Relaxed structures from a DFT study of N2 adsorbed on Si-terminated TiSi(210) (axes b < c < a)

They can include metastable forms and reference structures, such as a clean host or a free molecule. Learned potentials proposed many of the starting structures, and made any amorphous part.

A slab (N2Si32Ti32), relaxed in rev-vdW-DF2 with the first 36 atoms held:
66
Lattice="10.9641 0 0 -4.5495 8.8918 0 0 0 25" pbc="T T F"
Si -0.157 1.901 6
Si 4.657 3.206 6
Si -2.432 6.347 6
Si 2.382 7.652 6
Ti 2.087 3.151 6.142
Ti 6.984 4.295 6.142
Ti -0.188 7.597 6.142
Ti 4.709 8.741 6.142
Ti 1.447 0.019 6.636
Ti 6.344 1.162 6.636
Ti -0.828 4.465 6.636
Ti 4.069 5.608 6.636
Si 3.774 1.107 6.778
Si 8.588 2.413 6.778
Si 1.499 5.553 6.778
Si 6.313 6.859 6.778
Si 8.401 0.67 8.426
Si 2.251 1.975 8.426
Si 6.126 5.116 8.426
Si -0.024 6.421 8.426
Ti -0.319 1.92 8.568
Ti 4.578 3.064 8.568
Ti -2.594 6.366 8.568
Ti 2.303 7.51 8.568
Ti 7.73 3.234 9.062
Ti 1.663 4.377 9.062
Ti 5.455 7.68 9.062
Ti -0.612 8.823 9.062
Si 6.182 1.181 9.204
Si -0.907 4.322 9.204
Si 3.907 5.627 9.204
Si -3.182 8.768 9.204
Si -0.155 0.744 10.852
Si 3.72 3.885 10.852
Si -2.43 5.19 10.852
Si 1.445 8.331 10.852
Ti 8.228 0.697 11.037
Ti 2.172 1.822 11.037
Ti 5.956 5.143 11.041
Ti -0.102 6.268 11.038
Ti 5.324 2.002 11.506
Ti -0.749 3.142 11.509
Ti 3.042 6.446 11.506
Ti -3.024 7.587 11.509
Si 7.62 3.137 11.647
Si 1.52 4.346 11.625
Si 5.343 7.587 11.629
Si -0.755 8.792 11.625
Ti -0.213 0.634 13.351
Ti 3.592 3.922 13.352
Ti -2.492 5.085 13.355
Ti 1.311 8.36 13.351
Si 1.311 2.728 13.524
Si 6.176 3.922 13.528
Si -0.969 7.172 13.527
Si 3.901 8.371 13.512
Ti 2.934 0.824 13.768
Ti 0.668 5.278 13.767
Ti 5.591 6.355 13.774
Ti 7.877 1.905 13.852
Si 5.21 1.841 14.161
Si -0.922 3.208 14.168
Si 2.966 6.29 14.185
Si -3.213 7.632 14.187
N 7.873 1.583 15.979
N 7.877 1.433 17.083

A slab (N2Si32Ti32), relaxed in rev-vdW-DF2 with the first 36 atoms held:
66
Lattice="10.9641 0 0 -4.5495 8.8918 0 0 0 25" pbc="T T F"
Si -0.157 1.901 6
Si 4.657 3.206 6
Si -2.432 6.347 6
Si 2.382 7.652 6
Ti 2.087 3.151 6.142
Ti 6.984 4.295 6.142
Ti -0.188 7.597 6.142
Ti 4.709 8.741 6.142
Ti 1.447 0.019 6.636
Ti 6.344 1.162 6.636
Ti -0.828 4.465 6.636
Ti 4.069 5.608 6.636
Si 3.774 1.107 6.778
Si 8.588 2.413 6.778
Si 1.499 5.553 6.778
Si 6.313 6.859 6.778
Si 8.401 0.67 8.426
Si 2.251 1.975 8.426
Si 6.126 5.116 8.426
Si -0.024 6.421 8.426
Ti -0.319 1.92 8.568
Ti 4.578 3.064 8.568
Ti -2.594 6.366 8.568
Ti 2.303 7.51 8.568
Ti 7.73 3.234 9.062
Ti 1.663 4.377 9.062
Ti 5.455 7.68 9.062
Ti -0.612 8.823 9.062
Si 6.182 1.181 9.204
Si -0.907 4.322 9.204
Si 3.907 5.627 9.204
Si -3.182 8.768 9.204
Si -0.155 0.744 10.852
Si 3.72 3.885 10.852
Si -2.43 5.19 10.852
Si 1.445 8.331 10.852
Ti 8.232 0.709 11.009
Ti 2.165 1.821 11.048
Ti 5.96 5.13 11.047
Ti -0.099 6.273 11.035
Ti 5.325 1.999 11.514
Ti -0.745 3.147 11.485
Ti 3.044 6.429 11.484
Ti -3.019 7.587 11.505
Si 1.521 4.338 11.621
Si 5.362 7.573 11.603
Si -0.759 8.797 11.627
Si 7.631 3.125 11.676
Ti -2.526 5.125 13.349
Si 3.835 8.287 13.312
Ti 3.6 3.916 13.354
Ti 1.294 8.367 13.357
Ti -0.322 0.659 13.485
Si 6.187 3.901 13.547
Si -0.981 7.183 13.528
Si 1.315 2.741 13.557
Ti 0.7 5.322 13.745
Ti 2.951 0.835 13.78
Ti 5.597 6.344 13.752
Ti 7.955 1.867 13.927
Si -0.897 3.364 14.069
Si 5.239 1.833 14.21
Si 2.986 6.289 14.197
Si -3.217 7.644 14.19
N 9.531 0.878 15.198
N 8.643 1.109 15.928

A slab (N2Si32Ti32), relaxed in rev-vdW-DF2 with the first 36 atoms held:
66
Lattice="10.9641 0 0 -4.5495 8.8918 0 0 0 25" pbc="T T F"
Si -0.157 1.901 6
Si 4.657 3.206 6
Si -2.432 6.347 6
Si 2.382 7.652 6
Ti 2.087 3.151 6.142
Ti 6.984 4.295 6.142
Ti -0.188 7.597 6.142
Ti 4.709 8.741 6.142
Ti 1.447 0.019 6.636
Ti 6.344 1.162 6.636
Ti -0.828 4.465 6.636
Ti 4.069 5.608 6.636
Si 3.774 1.107 6.778
Si 8.588 2.413 6.778
Si 1.499 5.553 6.778
Si 6.313 6.859 6.778
Si 8.401 0.67 8.426
Si 2.251 1.975 8.426
Si 6.126 5.116 8.426
Si -0.024 6.421 8.426
Ti -0.319 1.92 8.568
Ti 4.578 3.064 8.568
Ti -2.594 6.366 8.568
Ti 2.303 7.51 8.568
Ti 7.73 3.234 9.062
Ti 1.663 4.377 9.062
Ti 5.455 7.68 9.062
Ti -0.612 8.823 9.062
Si 6.182 1.181 9.204
Si -0.907 4.322 9.204
Si 3.907 5.627 9.204
Si -3.182 8.768 9.204
Si -0.155 0.744 10.852
Si 3.72 3.885 10.852
Si -2.43 5.19 10.852
Si 1.445 8.331 10.852
Ti 8.229 0.702 11.037
Ti 2.17 1.815 11.045
Ti 5.952 5.145 11.037
Ti -0.097 6.261 11.031
Ti 5.314 1.994 11.509
Ti -0.751 3.143 11.494
Ti 3.044 6.439 11.507
Ti -3.023 7.583 11.497
Si 7.613 3.139 11.622
Si 1.519 4.335 11.624
Si 5.348 7.589 11.633
Si -0.755 8.786 11.623
Ti -2.505 5.08 13.34
Ti 3.583 3.909 13.354
Ti 1.308 8.355 13.352
Ti -0.231 0.611 13.468
Si 1.301 2.724 13.533
Si 6.167 3.904 13.517
Si -0.959 7.157 13.506
Si 3.878 8.347 13.488
Ti 2.933 0.811 13.769
Ti 7.855 1.902 13.759
Ti 0.668 5.266 13.765
Ti 5.585 6.332 13.76
Si -0.954 3.228 14.131
Si 5.229 1.824 14.189
Si 2.961 6.278 14.191
Si -3.188 7.572 14.15
N 10.543 0.592 15.615
N 10.429 0.573 16.727
